Relaxed structures: P-421c Pd4S(100) on F-43m GaN(110)

3 cells of Pd4S(100) on 6 of GaN(110), with [001] along [1-1-2]; the film is strained by +1.1% and −1.7% in the plane and +0.5% along its normal. The learned potential PET-MAD placed the film on the substrate, for up to three pairs of terminations. DFT then relaxed up to 6 Å on each side of the interface, with the rest of the substrate held and the rest of the film rigid, and the same atoms of each slab alone.

The interface (72 Ga, 72 N, 60 Pd and 15 S atoms), relaxed in r2SCAN+rVV10:
219
Lattice="3.1795 4.4965 0 -12.7181 8.993 0 0 0 44.8" pbc="T T F"
N -3.177 3.362 6.81
N 0.003 3.362 6.81
N -9.536 7.858 6.81
N -6.356 7.858 6.81
N -3.177 7.858 6.81
N -9.536 12.355 6.81
Ga -1.588 2.466 7.038
Ga 1.592 2.466 7.038
Ga -7.947 6.962 7.038
Ga -4.767 6.962 7.038
Ga -1.588 6.962 7.038
Ga -7.947 11.459 7.038
Ga 0.002 0.015 8.368
Ga -6.357 4.512 8.368
Ga -3.177 4.512 8.368
Ga 0.002 4.512 8.368
N -4.768 5.612 8.408
N -1.588 5.612 8.408
N 1.591 5.612 8.408
Ga -9.537 9.008 8.368
Ga -6.357 9.008 8.368
N -11.127 10.109 8.408
N -7.947 10.109 8.408
N -4.768 10.109 8.408
Ga -1.589 2.258 10.02
Ga 1.591 2.258 10.02
N -3.179 3.382 9.993
N 0.001 3.382 9.993
Ga -7.948 6.754 10.02
Ga -4.768 6.754 10.02
Ga -1.589 6.754 10.02
N -9.538 7.878 9.993
N -6.358 7.878 9.993
N -3.179 7.878 9.993
Ga -7.948 11.251 10.02
N -9.538 12.375 9.993
Ga 0 0 11.586
N -1.59 1.124 11.586
Ga -6.359 4.497 11.586
Ga -3.179 4.497 11.586
Ga 0 4.497 11.586
N -7.949 5.621 11.586
N -4.769 5.621 11.586
N -1.59 5.621 11.586
Ga -9.539 8.993 11.586
Ga -6.359 8.993 11.586
N -11.128 10.117 11.586
N -7.949 10.117 11.586
Ga -1.59 2.248 13.175
Ga 1.59 2.248 13.175
N -3.179 3.372 13.175
N 0 3.372 13.175
Ga -7.949 6.745 13.175
Ga -4.769 6.745 13.175
Ga -1.59 6.745 13.175
N -9.539 7.869 13.175
N -6.359 7.869 13.175
N -3.179 7.869 13.175
Ga -7.949 11.241 13.175
N -9.539 12.365 13.175
Ga 0 0 14.765
N -1.59 1.124 14.765
Ga -6.359 4.496 14.765
Ga -3.179 4.497 14.765
Ga 0 4.497 14.765
N -7.949 5.621 14.765
N -4.769 5.621 14.765
N -1.59 5.621 14.765
Ga -9.539 8.993 14.765
Ga -6.359 8.993 14.765
N -11.128 10.117 14.765
N -7.949 10.117 14.765
Ga -1.59 2.248 16.355
Ga 1.59 2.248 16.355
N -3.179 3.372 16.355
N 0 3.372 16.355
Ga -7.949 6.745 16.355
Ga -4.769 6.745 16.355
Ga -1.59 6.745 16.355
N -9.539 7.869 16.355
N -6.359 7.869 16.355
N -3.179 7.869 16.355
Ga -7.949 11.241 16.355
N -9.539 12.365 16.355
Ga 0 0 17.945
N -1.59 1.124 17.945
Ga -6.359 4.497 17.945
Ga -3.179 4.497 17.945
Ga 0 4.497 17.945
N -7.949 5.621 17.945
N -4.769 5.621 17.945
N -1.59 5.621 17.945
Ga -9.539 8.993 17.945
Ga -6.359 8.993 17.945
N -11.128 10.117 17.945
N -7.949 10.117 17.945
Ga 1.588 2.244 19.543
Ga -1.591 2.254 19.515
N -3.181 3.378 19.533
N 0 3.367 19.52
Ga -7.951 6.749 19.534
Ga -4.772 6.747 19.532
Ga -1.588 6.749 19.529
N -9.54 7.87 19.531
N -6.359 7.871 19.537
N -3.182 7.868 19.528
Ga -7.95 11.247 19.521
N -9.541 12.365 19.539
Ga -6.364 4.507 21.101
Ga -3.181 4.513 21.115
Ga 0.004 4.502 21.093
Ga 3.167 4.499 21.133
N -7.95 5.629 21.13
N -4.775 5.624 21.12
N -1.586 5.625 21.113
N 1.583 5.621 21.079
Ga -9.54 9.008 21.109
Ga -6.359 9.003 21.123
N -11.135 10.114 21.141
N -7.948 10.119 21.094
Ga -1.599 2.273 22.651
N -0.004 3.344 22.659
N -3.183 3.381 22.704
Ga -4.772 6.747 22.724
Ga -7.955 6.778 22.722
Ga -1.584 6.76 22.705
N -3.185 7.845 22.676
N -9.545 7.866 22.693
N -6.351 7.856 22.711
Ga -7.957 11.268 22.67
N -9.554 12.348 22.724
Ga 1.579 2.244 22.756
N 1.572 5.569 24.092
N -7.953 10.075 24.139
Ga -6.369 4.541 24.177
Ga -0.016 4.52 24.182
N -4.767 5.56 24.234
N -1.58 5.595 24.235
Ga -9.544 9.035 24.232
N -4.772 10.102 24.242
Ga -3.166 4.528 24.274
Ga 3.151 4.498 24.311
Ga -6.358 9.007 24.273
N -11.149 10.053 24.294
Pd -1.313 6.658 26.049
Pd -7.644 10.88 26.02
Pd -1.723 1.462 26.116
Pd -5.074 5.944 26.319
Pd -7.943 6.105 26.305
Pd 0.117 3.454 26.352
Pd -3.57 8.133 26.413
Pd -11.112 10.292 26.402
Pd -6.324 8.362 26.628
Pd -9.022 8.637 26.607
Pd -2.552 4.197 26.683
Pd -9.732 12.691 26.706
S -4.726 3.888 27.533
S -6.614 11.404 27.942
S -1.233 0.939 28.17
Pd -0.341 4.925 28.464
Pd -8.816 10.669 28.513
Pd -6.418 5.312 28.719
Pd -4.684 7.432 28.685
Pd 0.583 2.082 28.979
Pd -10.733 8.706 28.987
Pd -2.126 2.805 29.069
Pd -7.867 7.774 29.062
Pd -3.622 5.065 29.237
Pd -1.825 7.15 29.468
Pd -5.994 9.853 29.486
Pd 2.476 3.92 29.675
S -1.66 4.727 30.426
S -10.191 10.627 30.386
S -6.022 7.659 30.458
Pd 0.503 5.39 31.124
Pd -3.76 8.417 31.146
Pd -7.96 11.363 31.123
Pd -0.72 2.9 31.556
Pd -4.96 5.898 31.556
Pd -9.199 8.895 31.556
Pd -3.416 3.576 31.748
Pd -7.655 6.574 31.748
Pd -11.895 9.572 31.748
Pd 2.058 3.079 32.186
Pd -2.181 6.077 32.186
Pd -6.42 9.074 32.186
S -1.163 0.915 32.88
S -5.402 3.913 32.88
S -9.641 6.91 32.88
Pd -0.395 4.644 33.706
Pd -4.634 7.642 33.706
Pd -8.874 10.639 33.706
Pd -2.263 2.519 34.147
Pd -6.503 5.516 34.147
Pd -10.742 8.514 34.147
Pd 0.588 2.009 34.299
Pd -3.651 5.006 34.299
Pd -7.891 8.004 34.299
Pd 2.3 4.16 34.742
Pd -1.94 7.158 34.742
Pd -6.179 10.155 34.742
S -1.754 4.386 35.56
S -5.994 7.383 35.56
S -10.233 10.381 35.56
Pd 0.259 5.197 36.447
Pd -3.98 8.195 36.447
Pd -8.22 11.193 36.447
Pd -0.834 2.588 36.707
Pd -5.074 5.586 36.707
Pd -9.313 8.584 36.707
Pd -3.442 3.401 36.897
Pd -7.681 6.398 36.897
Pd -11.92 9.396 36.897
Pd 1.887 3.008 37.129
Pd -2.352 6.005 37.129
Pd -6.591 9.003 37.129
S 1.976 5.162 37.999
S -2.263 8.16 37.999
S -6.502 11.158 37.999

The strained slab of P-421c Pd4S(100) alone (60 Pd and 15 S atoms), relaxed in r2SCAN+rVV10:
75
Lattice="3.1795 4.4965 0 -12.7181 8.993 0 0 0 25.6" pbc="T T F"
Pd 0.195 5.955 6.79
Pd -4.043 8.954 6.791
Pd -8.283 11.951 6.789
Pd -0.702 3.408 7.276
Pd -4.942 6.407 7.275
Pd -9.182 9.404 7.275
Pd 1.966 3.716 7.561
Pd -2.274 6.715 7.562
Pd -6.514 9.713 7.562
Pd -3.247 4.174 7.726
Pd -7.487 7.172 7.727
Pd -11.727 10.168 7.726
S -1.227 1.386 8.121
S -5.465 4.385 8.12
S -9.706 7.383 8.121
Pd -0.616 5.24 9.265
Pd -4.856 8.238 9.265
Pd -9.094 11.235 9.265
Pd -2.053 2.826 9.806
Pd -6.292 5.824 9.806
Pd -10.531 8.822 9.806
Pd 0.838 2.85 10.02
Pd -3.401 5.848 10.02
Pd -7.641 8.846 10.021
Pd -0.55 0.423 10.122
Pd -4.789 3.422 10.121
Pd -9.028 6.419 10.121
S -1.75 4.719 11.163
S -5.989 7.717 11.163
S -10.228 10.715 11.162
Pd 0.459 5.403 11.853
Pd -3.78 8.401 11.852
Pd -8.02 11.398 11.852
Pd -0.743 2.921 12.291
Pd -4.982 5.919 12.291
Pd -9.222 8.917 12.291
Pd -3.439 3.598 12.482
Pd -7.678 6.595 12.482
Pd -11.917 9.593 12.482
Pd 2.036 3.1 12.92
Pd -2.204 6.098 12.92
Pd -6.443 9.096 12.92
S -1.185 0.936 13.614
S -5.425 3.934 13.614
S -9.664 6.932 13.614
Pd -0.418 4.665 14.44
Pd -4.657 7.663 14.44
Pd -8.896 10.661 14.44
Pd -2.286 2.54 14.881
Pd -6.525 5.538 14.881
Pd -10.765 8.536 14.881
Pd 0.566 2.03 15.033
Pd -3.674 5.027 15.033
Pd -7.913 8.025 15.033
Pd 2.277 4.181 15.476
Pd -1.963 7.179 15.476
Pd -6.202 10.177 15.476
S -1.777 4.407 16.294
S -6.016 7.405 16.294
S -10.256 10.402 16.294
Pd 0.236 5.219 17.181
Pd -4.003 8.216 17.181
Pd -8.242 11.214 17.181
Pd -0.857 2.609 17.441
Pd -5.096 5.607 17.441
Pd -9.336 8.605 17.441
Pd -3.464 3.422 17.632
Pd -7.704 6.42 17.632
Pd -11.943 9.417 17.632
Pd 1.865 3.029 17.863
Pd -2.375 6.027 17.863
Pd -6.614 9.024 17.863
S 1.954 5.184 18.733
S -2.285 8.181 18.733
S -6.525 11.179 18.733

The interface (72 Ga, 72 N, 60 Pd and 15 S atoms), relaxed in r2SCAN+rVV10:
219
Lattice="3.1795 4.4965 0 -12.7181 8.993 0 0 0 44.8" pbc="T T F"
N -3.177 3.362 7.032
N 0.003 3.362 7.032
N -9.536 7.858 7.032
N -6.356 7.858 7.032
N -3.177 7.858 7.032
N -9.536 12.355 7.032
Ga -1.588 2.466 7.26
Ga 1.592 2.466 7.26
Ga -7.947 6.962 7.26
Ga -4.767 6.962 7.26
Ga -1.588 6.962 7.26
Ga -7.947 11.459 7.26
Ga 0.002 0.015 8.59
Ga -6.357 4.512 8.59
Ga -3.177 4.512 8.59
Ga 0.002 4.512 8.59
N -4.768 5.612 8.63
N -1.588 5.612 8.63
N 1.591 5.612 8.63
Ga -9.537 9.008 8.59
Ga -6.357 9.008 8.59
N -11.127 10.109 8.63
N -7.947 10.109 8.63
N -4.768 10.109 8.63
Ga -1.589 2.258 10.242
Ga 1.591 2.258 10.242
N -3.179 3.382 10.214
N 0.001 3.382 10.214
Ga -7.948 6.754 10.242
Ga -4.768 6.754 10.242
Ga -1.589 6.754 10.242
N -9.538 7.878 10.214
N -6.358 7.878 10.214
N -3.179 7.878 10.214
Ga -7.948 11.251 10.242
N -9.538 12.375 10.214
Ga 0 0 11.808
N -1.59 1.124 11.808
Ga -6.359 4.497 11.808
Ga -3.179 4.497 11.808
Ga 0 4.497 11.808
N -7.949 5.621 11.808
N -4.769 5.621 11.808
N -1.59 5.621 11.808
Ga -9.539 8.993 11.808
Ga -6.359 8.993 11.808
N -11.128 10.117 11.808
N -7.949 10.117 11.808
Ga -1.59 2.248 13.397
Ga 1.59 2.248 13.397
N -3.179 3.372 13.397
N 0 3.372 13.397
Ga -7.949 6.745 13.397
Ga -4.769 6.745 13.397
Ga -1.59 6.745 13.397
N -9.539 7.869 13.397
N -6.359 7.869 13.397
N -3.179 7.869 13.397
Ga -7.949 11.241 13.397
N -9.539 12.365 13.397
Ga 0 0 14.987
N -1.59 1.124 14.987
Ga -6.359 4.496 14.987
Ga -3.179 4.497 14.987
Ga 0 4.497 14.987
N -7.949 5.621 14.987
N -4.769 5.621 14.987
N -1.59 5.621 14.987
Ga -9.539 8.993 14.987
Ga -6.359 8.993 14.987
N -11.128 10.117 14.987
N -7.949 10.117 14.987
Ga -1.59 2.248 16.577
Ga 1.59 2.248 16.577
N -3.179 3.372 16.577
N 0 3.372 16.577
Ga -7.949 6.745 16.577
Ga -4.769 6.745 16.577
Ga -1.59 6.745 16.577
N -9.539 7.869 16.577
N -6.359 7.869 16.577
N -3.179 7.869 16.577
Ga -7.949 11.241 16.577
N -9.539 12.365 16.577
Ga 0 0 18.167
N -1.59 1.124 18.167
Ga -6.359 4.497 18.167
Ga -3.179 4.497 18.167
Ga 0 4.497 18.167
N -7.949 5.621 18.167
N -4.769 5.621 18.167
N -1.59 5.621 18.167
Ga -9.539 8.993 18.167
Ga -6.359 8.993 18.167
N -11.128 10.117 18.167
N -7.949 10.117 18.167
Ga -1.577 2.26 19.742
N -3.168 3.375 19.745
Ga -4.776 6.739 19.748
Ga -1.585 6.759 19.734
N -6.37 7.853 19.735
N -3.187 7.861 19.737
N 0.015 3.378 19.761
Ga -7.962 6.738 19.762
N -9.547 7.874 19.774
Ga -11.122 11.239 19.76
Ga -7.951 11.239 19.755
N -9.537 12.368 19.768
N -1.566 1.15 21.331
Ga -3.163 4.527 21.308
Ga 0.021 4.533 21.335
N -4.78 5.596 21.317
N -1.567 5.639 21.309
Ga -6.378 8.968 21.313
Ga -3.2 8.987 21.317
N -7.955 10.109 21.332
N -4.799 10.098 21.346
Ga 0 0.013 21.352
Ga -9.533 8.983 21.382
N -11.126 10.119 21.372
Ga -1.554 2.307 22.907
Ga 1.565 2.299 22.917
N -3.14 3.408 22.905
Ga -4.799 6.701 22.93
Ga -1.557 6.802 22.875
N -6.388 7.788 22.859
N -3.205 7.806 22.854
Ga -7.951 11.226 22.933
N -9.533 12.343 22.944
N 0.018 3.451 22.956
Ga -7.967 6.686 22.979
N -9.547 7.843 22.991
N -1.548 1.143 24.425
Ga -3.136 4.642 24.393
Ga -3.151 8.88 24.447
Ga -6.381 8.958 24.366
N -7.946 10.04 24.402
Ga 3.108 4.405 24.544
N -4.807 5.54 24.453
N -1.602 5.781 24.471
N -4.756 9.924 24.469
N -11.139 10.083 24.482
Ga -0.048 4.665 24.566
Ga -9.493 8.941 24.609
Pd -0.931 2.549 25.933
S 1.242 1.77 26.048
Pd -2.438 6.961 26.188
S -6.773 7.85 26.375
Pd -7.517 10.682 26.353
Pd 1.52 3.969 26.517
Pd -5.311 5.195 26.644
Pd -7.919 5.86 26.585
S -2.991 4.621 26.786
Pd -8.955 8.359 26.987
Pd -11.7 8.677 27.101
Pd -3.179 2.442 27.389
Pd -4.877 7.83 27.562
Pd -9.898 10.775 27.67
Pd -0.944 4.466 27.761
S 1.25 5.351 28.545
S -2.88 8.488 28.462
S -7.25 11.446 28.452
Pd -2.931 6.135 29.013
Pd -7.112 9.092 29.029
Pd 1.126 3.136 29.231
Pd -8.34 6.572 29.369
Pd 0.105 0.567 29.595
Pd -4.154 3.637 29.681
Pd -5.698 5.98 29.691
Pd -9.948 8.88 29.744
Pd -1.528 2.816 29.854
Pd -4.465 8.467 30.242
Pd -8.769 11.372 30.16
Pd -0.338 5.412 30.27
S -6.704 7.699 30.946
S -2.476 4.709 30.979
S -10.94 10.65 30.985
Pd 1.702 4.032 31.73
Pd -2.538 7.029 31.73
Pd -6.777 10.027 31.73
Pd -0.241 2.031 32.17
Pd -4.481 5.029 32.17
Pd -8.72 8.027 32.17
Pd -2.944 2.713 32.361
Pd -7.184 5.711 32.361
Pd -11.423 8.709 32.361
Pd -0.999 4.711 32.8
Pd -5.238 7.708 32.8
Pd -9.477 10.706 32.8
S 1.228 5.42 33.469
S -3.011 8.417 33.469
S -7.251 11.415 33.469
Pd 1.083 2.162 34.523
Pd -3.156 5.16 34.523
Pd -7.396 8.157 34.523
Pd 2.857 4.232 34.587
Pd -1.383 7.229 34.587
Pd -5.622 10.227 34.587
Pd -1.645 2.78 34.87
Pd -5.885 5.778 34.87
Pd -10.124 8.776 34.87
Pd 0.133 4.84 35.361
Pd -4.106 7.837 35.361
Pd -8.346 10.835 35.361
S -2.587 4.193 36.535
S -6.827 7.19 36.535
S -11.066 10.188 36.535
Pd -0.548 1.388 36.954
Pd -4.787 4.385 36.954
Pd -9.027 7.383 36.954
Pd 1.72 3.362 37.092
Pd -2.52 6.359 37.092
Pd -6.759 9.357 37.092
Pd 0.133 6.649 37.379
Pd -4.106 9.647 37.379
Pd -8.345 12.644 37.379
Pd -0.756 4.101 37.776
Pd -4.995 7.098 37.776
Pd -9.234 10.096 37.776

The strained slab of P-421c Pd4S(100) alone (60 Pd and 15 S atoms), relaxed in r2SCAN+rVV10:
75
Lattice="3.1795 4.4965 0 -12.7181 8.993 0 0 0 25.6" pbc="T T F"
S -2.446 4.825 6.907
S -6.686 7.823 6.907
S -10.925 10.821 6.907
Pd 1.849 4.038 7.636
Pd -2.39 7.035 7.635
Pd -6.629 10.032 7.638
Pd -0.207 2.135 8.01
Pd -4.446 5.132 8.01
Pd -8.685 8.13 8.01
Pd -2.865 2.921 8.203
Pd -7.104 5.918 8.203
Pd -11.344 8.917 8.203
Pd -0.83 4.824 8.54
Pd -5.068 7.821 8.539
Pd -9.308 10.82 8.539
S 1.278 5.581 9.294
S -2.961 8.578 9.294
S -7.202 11.578 9.293
Pd 1.375 3.075 10.144
Pd -2.864 6.074 10.144
Pd -7.103 9.068 10.145
Pd 0.058 0.602 10.582
Pd -4.181 3.601 10.582
Pd -8.422 6.596 10.581
Pd -1.412 2.992 10.719
Pd -5.652 5.99 10.719
Pd -9.891 8.987 10.719
Pd -0.157 5.447 11.181
Pd -4.396 8.444 11.181
Pd -8.635 11.442 11.181
S -2.446 4.707 11.941
S -6.685 7.704 11.942
S -10.924 10.702 11.941
Pd 1.726 4.051 12.686
Pd -2.513 7.048 12.686
Pd -6.753 10.046 12.686
Pd -0.217 2.05 13.125
Pd -4.456 5.048 13.125
Pd -8.696 8.045 13.125
Pd -2.92 2.732 13.317
Pd -7.159 5.729 13.317
Pd -11.399 8.727 13.317
Pd -0.974 4.729 13.755
Pd -5.214 7.727 13.755
Pd -9.453 10.725 13.755
S 1.252 5.438 14.424
S -2.987 8.436 14.424
S -7.226 11.434 14.424
Pd 1.107 2.18 15.479
Pd 2.881 4.25 15.543
Pd -3.132 5.178 15.479
Pd -1.358 7.248 15.543
Pd -7.371 8.176 15.479
Pd -5.598 10.246 15.543
Pd -1.621 2.799 15.826
Pd -5.86 5.797 15.826
Pd -10.1 8.794 15.826
Pd 0.157 4.859 16.317
Pd -4.082 7.856 16.317
Pd -8.322 10.854 16.317
S -2.563 4.211 17.491
S -6.802 7.209 17.491
S -11.042 10.207 17.491
Pd -0.523 1.406 17.91
Pd -4.763 4.404 17.91
Pd -9.002 7.402 17.91
Pd 1.744 3.38 18.048
Pd -2.495 6.378 18.048
Pd -6.735 9.376 18.048
Pd -3.022 2.171 18.335
Pd -7.261 5.169 18.335
Pd -11.5 8.167 18.335
Pd -0.731 4.119 18.732
Pd -4.971 7.117 18.732
Pd -9.21 10.115 18.732
